Relaxed structures from a DFT study of a Si dangling bond (backed by three Si, a centre of the Pb family) near the interface of SiO2 on Si(001) (model 2)

They can include metastable forms and reference structures, such as a clean host or a free molecule. Learned potentials proposed many of the starting structures, and made any amorphous part.

A periodic cell (H5O84Si167, charge -1), relaxed in r2SCAN:
256
Lattice="12.1738 0 0 0 12.1738 0 0.0833 -0.0539 29.9199" pbc="T T T"
H 12.117 8.182 0.063
Si 9.068 6.955 0.224
Si 7.014 10.767 0.561
Si 4.115 5.22 0.678
O 7.853 7.944 0.669
Si 0.969 0.415 0.817
O 8.602 5.581 0.938
Si 10.069 3.011 1.089
O 3.849 6.766 1.091
Si 11.166 7.757 1.106
O 2.029 11.382 1.122
Si 4.529 1.613 1.161
Si 0.043 4.086 1.226
Si 10.925 11.656 1.253
Si 7.309 8.854 1.944
O 2.98 9.081 1.893
Si 6.076 0.148 2.14
Si 8.733 4.583 2.234
Si 1.186 2.326 2.288
Si 4.766 3.641 2.281
Si 3.538 7.636 2.432
Si 2.524 10.559 2.446
Si 9.921 1.153 2.48
Si 12.062 6.061 2.469
Si 10.992 9.667 2.466
Si 6.716 4.25 3.496
Si 5.587 7.998 3.514
Si 7.897 0.661 3.583
Si 9.029 9.193 3.619
Si 4.37 11.499 3.585
Si 2.993 3.023 3.66
Si 1.794 6.672 3.723
Si 10.273 5.456 3.82
Si 0.641 10.227 3.823
Si 11.664 1.82 3.852
Si 3.677 1.161 4.948
Si 6.129 6.105 4.876
Si 7.309 2.472 4.965
Si 9.636 7.35 5.04
Si 4.93 9.72 5.012
Si 8.475 11.01 4.994
Si 2.399 4.83 5.057
Si 0.046 12.113 5.119
Si 10.978 3.651 5.151
Si 1.216 8.435 5.17
Si 5.486 1.825 6.329
Si 4.295 5.481 6.306
Si 1.899 0.565 6.402
Si 9.108 3.029 6.408
Si 7.849 6.697 6.392
Si 11.496 7.887 6.431
Si 3.103 9.091 6.403
Si 6.701 10.359 6.394
Si 10.325 11.542 6.385
Si 0.618 4.269 6.484
Si 6.094 0.012 7.728
Si 4.884 3.653 7.704
Si 3.681 7.269 7.743
Si 9.736 1.193 7.751
Si 1.251 2.394 7.764
Si 8.5 4.868 7.752
Si 12.14 6.086 7.814
Si 7.279 8.529 7.756
Si 10.931 9.733 7.771
Si 2.481 10.922 7.766
Si 7.919 0.582 9.103
Si 11.583 1.775 9.11
Si 3.069 3.035 9.107
Si 6.688 4.245 9.116
Si 10.315 5.458 9.149
Si 1.833 6.71 9.117
Si 5.466 7.918 9.127
Si 9.105 9.118 9.118
Si 0.618 10.333 9.105
Si 4.292 11.571 9.113
Si 3.668 1.202 10.487
Si 7.289 2.387 10.461
Si 10.943 3.595 10.458
Si 2.441 4.87 10.452
Si 6.099 6.096 10.468
Si 9.724 7.314 10.485
Si 1.223 8.534 10.498
Si 4.87 9.757 10.486
Si 8.524 10.944 10.485
Si 12.193 12.131 10.505
Si 9.117 2.957 11.81
Si 0.6 4.245 11.784
Si 4.274 5.48 11.811
Si 7.909 6.727 11.849
Si 11.544 7.935 11.848
Si 6.696 10.366 11.84
Si 1.858 0.563 11.869
Si 5.484 1.789 11.863
Si 3.043 9.184 11.86
Si 10.361 11.5 11.866
Si 1.247 2.437 13.136
Si 8.5 4.821 13.09
Si 12.122 6.066 13.125
Si 3.686 7.332 13.136
Si 9.711 1.131 13.208
Si 4.903 3.655 13.172
Si 7.349 8.597 13.218
Si 10.978 9.717 13.319
Si 2.429 10.941 13.345
Si 6.034 12.124 13.263
Si 11.597 1.79 14.45
Si 1.8 6.733 14.375
Si 3.081 3.034 14.495
Si 6.74 4.262 14.527
Si 10.271 5.424 14.463
Si 5.514 7.955 14.51
Si 7.87 0.514 14.599
Si 9.135 9.16 14.703
Si 4.266 11.496 14.749
Si 0.597 10.342 14.763
Si 2.54 4.976 15.688
Si 10.969 3.595 15.777
Si 6.351 6.197 15.813
Si 7.398 2.439 15.855
Si 9.401 7.108 15.871
Si 12.147 0.139 16.018
Si 3.664 1.28 15.958
Si 1.157 8.343 15.97
Si 4.855 9.563 16.118
Si 8.488 10.979 16.158
O 7.866 6.649 16.438
Si 0.608 4.478 16.948
Si 4.22 6.025 17.029
Si 11.486 7.283 17.128
Si 5.561 1.98 17.197
Si 9.351 2.601 17.189
Si 10.099 0.271 17.253
Si 1.793 0.905 17.343
Si 3.205 8.213 17.293
Si 6.747 9.949 17.544
O 12.123 5.848 17.603
O 5.309 3.322 18.085
H 2.162 11.951 18.235
O 6.015 0.839 18.254
Si 1.453 2.993 18.509
O 11.337 8.081 18.531
O 9.14 3.374 18.649
Si 4.262 4.394 18.699
O 2.986 8.51 18.902
O 2.883 3.6 19.039
Si 6.018 11.597 19.02
O 9.897 10.158 19.185
O 8.835 7.835 19.423
Si 7.28 8.383 19.352
Si 10.482 11.651 19.411
O 6.253 7.113 19.501
Si 10.242 8.636 19.556
O 4.526 11.356 19.619
O 0.466 2.914 19.794
O 12.054 11.672 19.865
O 4.872 4.927 20.1
Si 8.902 3.208 20.248
O 7.058 11.694 20.265
O 7.889 1.978 20.496
Si 2.931 8.316 20.511
H 7.064 9.197 20.57
O 9.641 0.066 20.669
Si 5.379 6.354 20.658
O 2.325 0.02 20.803
Si 8.111 0.469 21.033
O 10.31 2.881 20.97
O 8.243 4.5 20.977
O 4.069 7.257 21
O 1.436 7.896 20.962
O 10.969 8.65 20.988
Si 3.652 11.262 20.973
Si 11.895 2.742 21.209
O 3.235 9.728 21.218
Si 0.749 12.09 21.182
Si 12.188 7.895 21.742
O 0.164 1.297 21.78
O 11.704 6.359 21.822
O 6.313 5.991 21.94
O 4.557 11.714 22.222
O 0.138 3.841 22.298
Si 7.344 4.783 22.314
O 0.652 10.955 22.3
H 7.92 0.357 22.48
O 6.59 3.408 22.747
Si 12.015 5.272 22.967
O 0.1 8.62 23.198
O 8.258 5.214 23.584
Si 12.217 10.2 23.577
O 4.963 1.569 23.739
O 1.157 5.788 23.724
Si 4.598 0.002 23.767
O 10.713 10.761 23.8
O 10.82 5.268 24.034
Si 6.111 2.633 24.094
O 3.138 11.912 24.412
Si 9.422 4.779 24.636
O 5.708 11.385 24.615
O 7.324 1.833 24.821
O 9.532 3.166 24.767
O 8.204 10.638 24.753
O 6.328 8.868 24.95
O 0.968 10.486 24.879
O 3.255 5.245 25.015
O 5.636 6.339 24.974
Si 9.719 11.094 25.038
O 5.487 3.735 25.079
Si 1.67 5.413 25.199
O 9.655 0.534 25.263
Si 6.729 10.383 25.348
Si 8.81 1.905 25.477
Si 4.756 5.091 25.518
Si 2.391 10.976 25.494
O 1.002 3.979 25.603
Si 6.056 7.598 25.896
O 3.322 9.709 25.874
O 9.199 5.471 26.081
O 1.286 6.63 26.201
O 10.294 10.162 26.224
O 2.943 2.508 26.583
O 7.385 7.257 26.748
O 0.475 1.564 26.806
Si 1.395 2.924 26.78
O 4.852 7.906 26.929
O 2.157 11.757 26.883
O 6.682 10.527 26.972
O 8.705 2.22 27.051
O 4.743 5.143 27.129
H 3.626 2.611 27.258
Si 8.277 6.027 27.296
Si 3.74 9.011 27.288
O 12.02 8.512 27.499
Si 1.097 7.443 27.597
Si 11.121 9.88 27.577
Si 0.906 0.237 27.668
O 7.309 4.811 27.768
O 11.997 11.224 27.823
O 2.428 8.317 27.929
O 5.433 2.915 28.15
O 1.113 3.71 28.145
Si 5.776 4.499 28.184
O 5.581 0.31 28.264
O 4.431 10.075 28.303
Si 5.857 10.883 28.362
O 9.248 0.161 28.518
O 9.16 6.593 28.534
Si 8.824 1.728 28.577
O 0.926 6.291 28.737
O 10.001 9.8 28.766
O 1.275 0.744 29.159
Si 5.822 1.669 29.158
Si 1.32 4.796 29.305
O 7.435 1.846 29.38
O 9.867 2.656 29.398
O 5.502 5.175 29.615
Si 9.379 11.101 29.604
O 2.897 4.729 29.721

A periodic cell (H5O84Si167, net moment 1 μB), relaxed in r2SCAN:
256
Lattice="12.1738 0 0 0 12.1738 0 0.0833 -0.0539 29.9199" pbc="T T T"
H 12.119 8.177 0.05
Si 9.06 6.95 0.209
Si 7.026 10.758 0.539
Si 4.098 5.253 0.666
O 7.85 7.947 0.653
Si 0.963 0.419 0.812
O 8.588 5.587 0.945
Si 10.045 3.012 1.09
O 3.863 6.804 1.061
Si 11.161 7.755 1.087
O 2.099 11.463 1.145
Si 0.015 4.096 1.211
Si 4.933 1.768 1.255
Si 10.927 11.647 1.251
Si 7.316 8.85 1.936
O 2.993 9.11 1.882
Si 6.149 0.062 2.216
Si 8.728 4.594 2.24
Si 1.146 2.343 2.286
Si 4.73 3.763 2.371
Si 3.54 7.658 2.415
Si 9.927 1.149 2.477
Si 12.052 6.067 2.458
Si 10.997 9.658 2.459
Si 2.53 10.578 2.454
Si 6.737 4.274 3.541
Si 5.59 8.003 3.506
Si 7.939 0.658 3.642
Si 9.035 9.191 3.617
Si 4.36 11.502 3.624
Si 2.958 3.005 3.681
Si 1.794 6.679 3.7
Si 10.275 5.459 3.822
Si 0.643 10.229 3.817
Si 11.656 1.814 3.866
Si 6.129 6.13 4.9
Si 3.68 1.167 4.98
Si 7.311 2.477 4.992
Si 9.641 7.353 5.043
Si 4.945 9.714 5.021
Si 8.497 10.991 5.022
Si 2.391 4.843 5.051
Si 0.052 12.108 5.124
Si 10.977 3.654 5.154
Si 1.224 8.436 5.163
Si 4.291 5.481 6.31
Si 1.895 0.564 6.419
Si 5.49 1.831 6.354
Si 9.116 3.034 6.425
Si 7.859 6.706 6.405
Si 11.504 7.891 6.43
Si 3.105 9.094 6.403
Si 6.709 10.359 6.409
Si 10.341 11.54 6.404
Si 0.619 4.272 6.486
Si 6.098 0.011 7.742
Si 4.884 3.661 7.718
Si 3.68 7.272 7.747
Si 9.741 1.193 7.762
Si 1.252 2.399 7.772
Si 8.503 4.874 7.764
Si 12.143 6.091 7.816
Si 7.282 8.53 7.772
Si 10.941 9.729 7.783
Si 2.485 10.92 7.775
Si 7.924 0.584 9.113
Si 11.586 1.778 9.119
Si 3.069 3.037 9.117
Si 6.691 4.25 9.126
Si 1.833 6.714 9.123
Si 5.466 7.916 9.134
Si 9.112 9.12 9.128
Si 0.624 10.332 9.116
Si 4.294 11.571 9.123
Si 10.321 5.462 9.155
Si 3.669 1.203 10.494
Si 7.291 2.389 10.467
Si 10.945 3.599 10.465
Si 2.442 4.873 10.459
Si 6.101 6.098 10.478
Si 9.728 7.316 10.493
Si 1.227 8.534 10.509
Si 4.872 9.756 10.494
Si 8.528 10.945 10.493
Si 12.197 12.133 10.512
Si 9.119 2.96 11.816
Si 0.602 4.248 11.79
Si 4.274 5.481 11.818
Si 6.698 10.366 11.846
Si 1.86 0.564 11.877
Si 5.486 1.79 11.869
Si 7.912 6.729 11.855
Si 11.546 7.937 11.856
Si 3.045 9.184 11.869
Si 10.365 11.502 11.873
Si 1.248 2.439 13.142
Si 8.501 4.823 13.095
Si 12.123 6.068 13.132
Si 3.688 7.333 13.143
Si 9.712 1.133 13.213
Si 4.903 3.655 13.177
Si 7.352 8.598 13.223
Si 10.98 9.719 13.326
Si 6.035 12.125 13.266
Si 2.43 10.942 13.352
Si 1.801 6.734 14.381
Si 11.598 1.792 14.454
Si 3.082 3.035 14.502
Si 6.741 4.264 14.53
Si 10.272 5.424 14.468
Si 5.517 7.955 14.514
Si 7.871 0.514 14.601
Si 9.136 9.162 14.709
Si 0.598 10.344 14.769
Si 4.267 11.498 14.753
Si 2.541 4.977 15.694
Si 10.969 3.597 15.781
Si 6.352 6.198 15.818
Si 7.397 2.439 15.854
Si 9.402 7.109 15.876
Si 12.147 0.14 16.022
Si 3.664 1.279 15.964
Si 1.157 8.344 15.974
Si 4.858 9.565 16.119
Si 8.487 10.98 16.162
O 7.867 6.649 16.439
Si 0.608 4.478 16.954
Si 4.221 6.026 17.033
Si 11.486 7.284 17.133
Si 5.563 1.981 17.199
Si 9.348 2.601 17.189
Si 10.098 0.272 17.256
Si 1.792 0.904 17.347
Si 3.208 8.217 17.292
Si 6.747 9.949 17.546
O 12.124 5.849 17.605
O 5.311 3.324 18.085
H 2.16 11.945 18.235
O 6.023 0.84 18.253
Si 1.453 2.991 18.514
O 11.336 8.084 18.533
O 9.128 3.373 18.646
Si 4.262 4.393 18.702
O 2.995 8.524 18.898
O 2.884 3.597 19.039
Si 6.016 11.599 19.02
O 9.889 10.158 19.183
O 8.833 7.833 19.423
Si 7.279 8.38 19.351
Si 10.478 11.649 19.413
O 6.251 7.112 19.495
Si 10.238 8.638 19.556
O 4.521 11.364 19.615
O 0.467 2.911 19.799
O 12.049 11.666 19.867
O 4.869 4.927 20.103
Si 8.893 3.206 20.245
O 7.053 11.691 20.269
O 7.88 1.977 20.499
Si 2.934 8.324 20.506
H 7.061 9.193 20.57
O 9.636 0.066 20.67
Si 5.375 6.357 20.654
O 2.32 0.024 20.802
O 1.436 7.902 20.948
Si 8.105 0.468 21.033
O 10.302 2.875 20.961
O 8.238 4.499 20.975
O 4.068 7.262 20.997
O 10.966 8.655 20.989
Si 3.648 11.269 20.969
Si 11.885 2.735 21.207
O 3.237 9.734 21.219
Si 0.745 12.089 21.182
Si 12.191 7.895 21.728
O 0.154 1.292 21.782
O 11.708 6.356 21.799
O 6.307 5.997 21.938
O 4.554 11.726 22.218
O 0.118 3.834 22.302
Si 7.336 4.788 22.306
O 0.656 10.954 22.303
H 7.916 0.357 22.481
O 6.582 3.415 22.75
Si 12.006 5.274 22.949
O 0.111 8.608 23.191
O 8.247 5.224 23.58
Si 12.219 10.186 23.568
O 1.152 5.78 23.709
Si 4.593 0.006 23.763
O 4.958 1.572 23.753
O 10.708 10.732 23.789
O 10.814 5.296 24.024
Si 6.11 2.636 24.093
O 3.136 11.903 24.412
Si 9.421 4.782 24.612
O 5.704 11.389 24.614
O 9.544 3.167 24.715
O 7.328 1.84 24.823
O 8.2 10.637 24.772
O 0.96 10.475 24.88
O 3.237 5.212 25.008
O 5.611 6.343 24.958
O 6.322 8.873 24.962
Si 9.722 11.09 25.022
O 5.492 3.734 25.093
O 9.666 0.533 25.222
Si 1.653 5.398 25.182
Si 6.72 10.389 25.349
Si 8.832 1.908 25.432
Si 4.742 5.089 25.501
Si 2.386 10.967 25.488
O 0.972 3.974 25.601
Si 6.045 7.591 25.888
O 3.315 9.701 25.88
O 9.191 5.441 26.077
O 1.279 6.617 26.187
O 10.301 10.18 26.225
O 2.917 2.459 26.537
O 7.372 7.233 26.736
O 0.453 1.551 26.811
Si 1.381 2.906 26.758
O 4.848 7.894 26.931
O 2.153 11.75 26.88
O 8.767 2.228 27.013
O 6.658 10.549 26.98
O 4.721 5.154 27.118
H 3.621 2.628 27.174
Si 8.268 6.005 27.281
Si 3.725 8.986 27.285
O 12.011 8.498 27.487
Si 1.084 7.426 27.579
Si 11.126 9.873 27.569
Si 0.905 0.227 27.665
O 7.293 4.792 27.764
O 2.416 8.291 27.927
O 12.008 11.206 27.85
O 5.389 2.913 28.105
O 1.15 3.685 28.14
Si 5.755 4.501 28.159
O 5.451 0.284 28.27
O 4.412 10.035 28.324
Si 5.816 10.865 28.359
O 9.289 0.154 28.492
Si 8.855 1.716 28.527
O 9.146 6.57 28.526
O 0.905 6.272 28.721
O 10.004 9.786 28.761
Si 5.82 1.658 29.049
O 1.284 0.744 29.157
O 7.422 1.787 29.265
Si 1.303 4.785 29.291
O 9.835 2.657 29.403
O 5.484 5.133 29.613
Si 9.398 11.098 29.583
O 2.872 4.731 29.752

A periodic cell (H5O84Si167, charge +1), relaxed in r2SCAN:
256
Lattice="12.1738 0 0 0 12.1738 0 0.0833 -0.0539 29.9199" pbc="T T T"
H 12.125 8.179 0.034
Si 9.06 6.95 0.195
Si 7.031 10.751 0.522
Si 4.095 5.272 0.648
O 7.856 7.959 0.636
Si 0.96 0.42 0.796
O 8.58 5.601 0.955
O 3.885 6.823 1.042
Si 10.038 3.011 1.084
Si 11.164 7.753 1.066
O 2.134 11.503 1.145
Si 0.007 4.097 1.195
Si 10.933 11.636 1.242
Si 5.282 1.904 1.335
Si 7.327 8.847 1.929
O 3.015 9.131 1.866
Si 6.205 0.033 2.239
Si 8.738 4.603 2.241
Si 1.126 2.342 2.272
Si 4.721 3.821 2.405
Si 12.055 6.07 2.441
Si 3.551 7.673 2.398
Si 11.007 9.649 2.448
Si 2.538 10.59 2.442
Si 9.938 1.141 2.467
Si 5.601 8.006 3.493
Si 6.768 4.283 3.57
Si 9.048 9.186 3.61
Si 4.348 11.524 3.634
Si 7.985 0.658 3.687
Si 2.941 2.969 3.679
Si 1.803 6.685 3.674
Si 10.289 5.462 3.82
Si 0.652 10.227 3.804
Si 11.659 1.808 3.868
Si 6.136 6.147 4.907
Si 3.692 1.171 5.001
Si 7.322 2.478 5.01
Si 2.407 4.85 5.024
Si 9.655 7.353 5.04
Si 4.973 9.722 5.009
Si 8.524 10.973 5.037
Si 10.985 3.654 5.149
Si 1.241 8.436 5.15
Si 0.067 12.103 5.119
Si 4.299 5.48 6.304
Si 1.898 0.561 6.428
Si 5.504 1.833 6.369
Si 9.137 3.037 6.436
Si 7.877 6.706 6.406
Si 11.522 7.893 6.422
Si 3.12 9.104 6.388
Si 6.725 10.359 6.415
Si 10.365 11.537 6.412
Si 0.637 4.267 6.471
Si 6.112 0.01 7.748
Si 4.893 3.666 7.722
Si 3.694 7.277 7.736
Si 9.756 1.19 7.765
Si 1.263 2.403 7.771
Si 8.513 4.876 7.768
Si 12.161 6.091 7.804
Si 7.292 8.528 7.775
Si 10.959 9.723 7.785
Si 2.5 10.917 7.775
Si 7.937 0.583 9.116
Si 11.6 1.78 9.121
Si 3.08 3.038 9.118
Si 6.701 4.251 9.129
Si 10.34 5.462 9.149
Si 1.848 6.718 9.114
Si 5.475 7.914 9.133
Si 9.124 9.117 9.125
Si 0.638 10.33 9.118
Si 4.305 11.57 9.125
Si 3.679 1.202 10.494
Si 7.301 2.39 10.468
Si 10.956 3.601 10.463
Si 2.454 4.876 10.454
Si 6.11 6.098 10.479
Si 9.742 7.315 10.489
Si 1.24 8.532 10.508
Si 4.883 9.753 10.493
Si 8.54 10.943 10.493
Si 0.037 12.133 10.511
Si 9.13 2.961 11.814
Si 0.614 4.251 11.786
Si 4.284 5.481 11.817
Si 6.708 10.364 11.844
Si 1.871 0.565 11.877
Si 5.497 1.789 11.867
Si 7.924 6.728 11.851
Si 11.558 7.937 11.854
Si 3.055 9.184 11.869
Si 10.377 11.501 11.87
Si 1.258 2.44 13.139
Si 8.51 4.823 13.093
Si 12.133 6.068 13.129
Si 3.698 7.332 13.142
Si 9.722 1.133 13.209
Si 4.911 3.654 13.175
Si 7.363 8.596 13.22
Si 10.99 9.719 13.323
Si 6.043 12.123 13.263
Si 2.44 10.942 13.351
Si 11.607 1.792 14.45
Si 1.81 6.735 14.378
Si 3.09 3.035 14.5
Si 6.749 4.263 14.526
Si 10.282 5.423 14.464
Si 5.527 7.955 14.51
Si 7.88 0.512 14.595
Si 9.146 9.162 14.706
Si 4.276 11.497 14.75
Si 0.607 10.344 14.767
Si 2.551 4.978 15.69
Si 7.404 2.438 15.846
Si 10.977 3.596 15.777
Si 6.36 6.197 15.816
Si 9.411 7.108 15.871
Si 12.154 0.14 16.018
Si 3.671 1.278 15.961
Si 1.166 8.345 15.97
Si 4.867 9.565 16.114
Si 8.493 10.98 16.158
O 7.877 6.647 16.431
Si 0.617 4.478 16.95
Si 4.229 6.027 17.031
Si 11.494 7.284 17.13
Si 5.571 1.98 17.195
Si 9.352 2.6 17.182
Si 10.104 0.272 17.25
Si 1.799 0.901 17.343
Si 3.216 8.218 17.288
Si 6.753 9.949 17.543
O 12.132 5.849 17.598
O 5.32 3.325 18.076
O 6.032 0.838 18.245
H 2.166 11.939 18.228
Si 1.459 2.988 18.511
O 11.341 8.086 18.526
O 9.124 3.373 18.636
Si 4.269 4.39 18.698
O 3 8.528 18.89
O 2.892 3.592 19.031
Si 6.018 11.599 19.016
O 9.884 10.156 19.172
Si 7.284 8.377 19.346
O 8.837 7.827 19.41
Si 10.477 11.645 19.408
O 6.25 7.112 19.487
Si 10.238 8.637 19.547
O 4.52 11.368 19.606
O 0.47 2.91 19.792
O 12.048 11.659 19.862
O 4.873 4.926 20.098
Si 8.891 3.204 20.236
O 7.051 11.688 20.267
O 7.877 1.976 20.491
Si 2.935 8.327 20.499
Si 5.373 6.359 20.646
H 7.07 9.191 20.564
O 9.635 0.064 20.662
O 2.316 0.022 20.794
O 10.3 2.873 20.948
O 1.436 7.907 20.937
Si 8.105 0.467 21.026
O 8.235 4.497 20.969
O 4.065 7.261 20.989
O 10.964 8.658 20.98
Si 3.647 11.271 20.959
Si 11.883 2.732 21.198
O 3.242 9.735 21.214
Si 0.742 12.086 21.176
Si 12.19 7.895 21.715
O 0.149 1.289 21.774
O 11.707 6.356 21.781
O 6.304 6 21.932
O 4.55 11.735 22.21
O 0.109 3.83 22.295
Si 7.331 4.789 22.295
O 0.654 10.955 22.302
H 7.919 0.359 22.476
O 6.573 3.417 22.744
Si 11.999 5.274 22.932
O 0.108 8.602 23.181
O 8.237 5.224 23.573
Si 12.212 10.179 23.559
O 1.147 5.775 23.695
Si 4.581 0.01 23.754
O 4.945 1.578 23.758
O 10.698 10.72 23.781
O 10.809 5.304 24.011
Si 6.103 2.638 24.085
O 3.126 11.894 24.403
Si 9.418 4.783 24.595
O 5.692 11.397 24.611
O 9.544 3.168 24.696
O 7.321 1.843 24.819
O 8.189 10.645 24.788
O 0.95 10.464 24.878
O 3.225 5.196 25.002
O 5.593 6.353 24.952
O 6.312 8.884 24.985
Si 9.717 11.091 25.011
O 5.492 3.738 25.094
O 9.667 0.534 25.207
Si 1.64 5.392 25.166
Si 8.832 1.909 25.409
Si 6.705 10.405 25.353
Si 4.732 5.092 25.485
Si 2.376 10.958 25.478
O 0.954 3.972 25.597
Si 6.034 7.591 25.89
O 3.309 9.695 25.882
O 9.186 5.431 26.067
O 1.271 6.611 26.174
O 10.297 10.188 26.221
O 2.899 2.417 26.505
Si 1.372 2.893 26.736
O 7.359 7.22 26.738
O 0.436 1.545 26.806
O 4.84 7.886 26.942
O 2.144 11.742 26.872
O 8.774 2.228 26.996
O 6.628 10.592 26.987
H 3.617 2.646 27.104
O 4.707 5.154 27.108
Si 8.262 5.992 27.267
Si 3.709 8.973 27.283
O 11.999 8.488 27.477
Si 1.071 7.416 27.563
Si 11.123 9.867 27.556
Si 0.898 0.221 27.653
O 7.285 4.776 27.755
O 2.401 8.277 27.925
O 12.006 11.197 27.859
O 5.36 2.91 28.093
O 1.183 3.668 28.13
Si 5.745 4.502 28.138
O 5.356 0.274 28.325
O 4.39 10.014 28.339
Si 5.779 10.86 28.365
O 9.303 0.154 28.485
Si 8.863 1.711 28.502
O 9.138 6.551 28.519
O 0.89 6.259 28.705
O 10.001 9.777 28.753
Si 5.81 1.657 29.011
O 1.283 0.744 29.146
O 7.41 1.755 29.222
Si 1.296 4.778 29.273
O 9.809 2.661 29.402
O 5.481 5.112 29.605
Si 9.408 11.092 29.568
O 2.86 4.738 29.769
